Relaxed surfaces of Ni12O13 (R-3)

Miller indices refer to the conventional cell with roughly a = 10.6 Å, c = 7.2 Å. A slab's termination, or an adsorbate's site, needn't be the most stable one. Unless it was free, the lattice is the bulk crystal's, which may come from another functional.

A (10-11) slab (48 Ni and 52 O atoms), relaxed in r2SCAN:
100
Lattice="7.728 0 0 0 10.5397 0 0 0 24.7791" pbc="T T F"
O 5.894 4.028 7.175
O 2.03 9.298 7.175
Ni 7.367 2.898 7.283
Ni 3.503 8.167 7.283
O 1.17 1.796 7.482
O 5.034 7.066 7.482
Ni 2.715 0.459 7.623
Ni 6.579 5.729 7.623
O 0.622 4.515 7.916
O 4.486 9.785 7.916
Ni 2.234 3.275 8.132
Ni 6.098 8.545 8.132
O 3.809 1.992 8.313
O 7.673 7.262 8.313
Ni 5.514 0.8 8.502
Ni 1.65 6.07 8.502
Ni 4.93 3.639 8.779
O 3.265 4.828 8.774
Ni 1.066 8.909 8.779
O 7.129 10.098 8.774
O 6.612 2.387 9.108
O 2.748 7.657 9.108
Ni 0.541 1.19 9.324
Ni 4.405 6.46 9.324
O 2.19 0 9.576
O 6.054 5.27 9.576
Ni 7.726 4.087 9.853
Ni 3.862 9.357 9.853
O 1.63 2.839 10.041
O 5.494 8.109 10.041
Ni 3.321 1.599 10.265
Ni 7.185 6.869 10.265
O 4.992 0.455 10.374
O 1.128 5.725 10.374
Ni 2.711 4.469 10.708
Ni 6.575 9.739 10.708
O 4.444 3.24 10.84
O 0.58 8.51 10.84
Ni 6.031 1.978 11.1
Ni 2.167 7.248 11.1
O 7.711 0.812 11.314
O 3.847 6.082 11.314
Ni 5.551 4.873 11.531
Ni 1.687 10.143 11.531
O 7.09 3.52 11.685
O 3.226 8.79 11.685
Ni 1.054 2.496 11.981
Ni 4.918 7.765 11.981
O 2.616 1.309 12.156
O 6.48 6.579 12.156
O 2.33 3.961 12.623
O 6.194 9.231 12.623
Ni 3.891 2.774 12.798
Ni 0.027 8.044 12.798
O 5.584 1.75 13.094
O 1.72 7.02 13.094
Ni 7.122 0.397 13.248
Ni 3.258 5.667 13.248
O 4.963 4.458 13.465
O 1.099 9.727 13.465
Ni 6.642 3.291 13.679
Ni 2.778 8.561 13.679
O 0.501 2.03 13.939
O 4.365 7.3 13.939
Ni 2.234 0.8 14.071
Ni 6.098 6.07 14.071
O 7.681 4.815 14.405
O 3.817 10.084 14.405
Ni 1.624 3.671 14.514
Ni 5.488 8.94 14.514
O 3.316 2.431 14.738
O 7.18 7.701 14.738
Ni 4.947 1.182 14.926
Ni 1.083 6.452 14.926
O 6.619 0 15.203
O 2.755 5.27 15.203
Ni 4.404 4.079 15.455
Ni 0.54 9.349 15.455
O 6.061 2.882 15.671
O 2.197 8.152 15.671
O 1.68 0.442 16.005
Ni 0.015 1.631 16
O 5.544 5.712 16.005
Ni 3.879 6.901 16
Ni 7.16 4.47 16.278
Ni 3.296 9.739 16.278
O 1.137 3.278 16.466
O 5.001 8.548 16.466
Ni 2.711 1.994 16.647
Ni 6.575 7.264 16.647
O 4.323 0.755 16.863
O 0.459 6.025 16.863
Ni 2.23 4.811 17.156
Ni 6.094 10.08 17.156
O 3.776 3.474 17.297
O 7.64 8.744 17.297
Ni 5.306 2.372 17.496
Ni 1.442 7.642 17.496
O 6.779 1.242 17.604
O 2.915 6.512 17.604
